Relaxed structures from a DFT study of gaseous BeI; name: beryllium monoiodide

They can include metastable forms and fragments. An ion may have rearranged or come apart. Learned potentials proposed many of the starting structures.

The neutral form of BeI (1 Be and 1 I atoms, doublet), relaxed in ωB97X-D3(BJ):
2
pbc="F F F"
Be -0.01 -0.377 -1.025
I 0.01 0.377 1.025

The cation of BeI (1 Be and 1 I atoms, charge +1, singlet), relaxed in ωB97X-D3(BJ):
2
pbc="F F F"
Be -0.029 -0.343 -0.975
I 0.029 0.343 0.975

The anion of BeI (1 Be and 1 I atoms, charge -1, singlet), relaxed in ωB97X-D3(BJ):
2
pbc="F F F"
Be -0.031 -0.437 -1.153
I 0.031 0.437 1.153
